Relaxed structures: CdSe/Zn0.4375Cd0.5625Se on ZnTe(001)

Each layer is strained to the substrate's lattice, and an alloy is one quasirandom cell.

Bulk Zn0.4375Cd0.5625Se, strained in its (001) plane (9 Cd, 16 Se and 7 Zn atoms), relaxed in r2SCAN+rVV10:
32
Lattice="8.6083 0 0 0 8.6083 0 0 0 11.2915" pbc="T T T"
Zn 0.039 0.039 0.628
Cd 4.26 0.041 0.649
Zn 0.035 4.265 0.648
Cd 4.257 4.252 0.653
Se 6.572 8.606 1.944
Se 6.573 4.302 1.983
Se 2.032 0.121 2.076
Se 2.022 4.184 2.114
Zn 2.091 2.133 3.496
Cd 6.521 2.13 3.502
Cd 2.091 6.475 3.489
Cd 6.524 6.474 3.497
Se 4.187 2.145 4.803
Se 4.306 6.459 4.938
Se 0.126 2.03 4.977
Se 0.004 6.574 5.108
Zn 0.04 0.038 6.441
Cd 4.257 0.045 6.427
Cd 0.041 4.261 6.403
Cd 4.254 4.256 6.404
Se 6.57 0.13 7.775
Se 2.031 0.001 7.905
Se 6.461 4.195 7.862
Se 2.137 4.305 7.987
Zn 2.092 2.139 9.206
Zn 6.52 2.143 9.198
Zn 2.096 6.471 9.219
Cd 6.531 6.489 9.208
Se 4.306 2.138 10.36
Se 4.195 6.459 10.487
Se 0.003 2.156 10.576
Se 0.129 6.453 10.701

A superlattice of the two layers (38 Cd, 48 Se and 10 Zn atoms), relaxed in r2SCAN:
96
Lattice="8.6083 0 0 0 8.6083 0 0 0 35.4044" pbc="T T T"
Cd 4.283 0.025 0.768
Cd 4.283 4.278 0.771
Cd 0.017 0.029 0.85
Cd 0.018 4.279 0.857
Se 6.431 0.018 2.319
Se 6.43 4.282 2.323
Se 2.175 0.003 2.365
Se 2.177 4.297 2.369
Cd 6.449 6.455 3.843
Cd 2.164 2.15 3.902
Cd 6.449 2.15 3.886
Cd 2.163 6.455 3.889
Se 4.312 2.151 5.434
Se 8.606 2.15 5.415
Se 4.319 6.454 5.414
Se 8.597 6.454 5.396
Cd 0.001 4.307 6.948
Cd 0 8.601 6.946
Cd 4.311 4.308 6.957
Cd 4.311 8.601 6.955
Se 2.155 4.302 8.486
Se 6.461 4.302 8.49
Se 2.155 8.606 8.483
Se 6.46 8.606 8.488
Cd 2.166 2.148 10.025
Cd 6.452 2.149 10.025
Cd 2.167 6.456 10.022
Cd 6.452 6.456 10.023
Se 0.004 2.146 11.545
Se 0.005 6.458 11.536
Se 4.311 2.148 11.581
Se 4.31 6.457 11.573
Cd 0 4.307 13.062
Cd 4.316 4.306 13.117
Cd 0 8.602 13.076
Cd 4.315 8.603 13.125
Se 2.133 4.311 14.613
Se 6.488 4.322 14.634
Se 2.135 8.597 14.628
Se 6.486 8.588 14.648
Cd 2.094 2.157 16.138
Cd 6.528 2.157 16.147
Cd 2.098 6.448 16.168
Cd 6.533 6.449 16.216
Se 4.307 2.168 17.57
Se 4.295 6.434 17.628
Se 0.011 2.159 17.776
Se 0.036 6.448 17.834
Zn 0.026 0.026 19.082
Cd 4.275 0.019 19.081
Zn 0.024 4.277 19.105
Cd 4.274 4.277 19.145
Se 6.57 0 20.409
Se 2.037 0.105 20.502
Se 6.586 4.303 20.47
Se 2.015 4.201 20.562
Zn 2.086 2.129 21.919
Cd 2.088 6.481 21.947
Cd 6.519 2.126 21.967
Cd 6.524 6.481 21.962
Se 4.172 2.146 23.245
Se 0.134 2.028 23.422
Se 4.301 6.462 23.394
Se 0.005 6.576 23.568
Zn 0.038 0.041 24.89
Cd 4.245 0.05 24.875
Cd 0.039 4.256 24.851
Cd 4.243 4.254 24.853
Se 6.565 0.133 26.214
Se 6.456 4.196 26.309
Se 2.025 0.004 26.352
Se 2.13 4.312 26.443
Zn 2.087 2.14 27.649
Zn 6.521 2.141 27.639
Zn 2.089 6.482 27.676
Cd 6.531 6.496 27.652
Se 4.302 2.121 28.788
Se 4.192 6.479 28.928
Se 0.001 2.151 29.022
Se 0.124 6.464 29.158
Cd 4.249 4.248 30.341
Zn 0.034 0.048 30.389
Cd 4.247 0.05 30.402
Zn 0.035 4.261 30.377
Se 6.563 0.008 31.697
Se 6.553 4.296 31.671
Se 2.024 0.132 31.844
Se 2.037 4.17 31.818
Cd 6.488 2.159 33.229
Cd 2.106 6.448 33.195
Cd 6.501 6.448 33.199
Zn 2.094 2.157 33.253
Se 4.186 2.153 34.581
Se 0.096 2.159 34.688
Se 4.304 6.454 34.667
Se 8.606 6.452 34.776
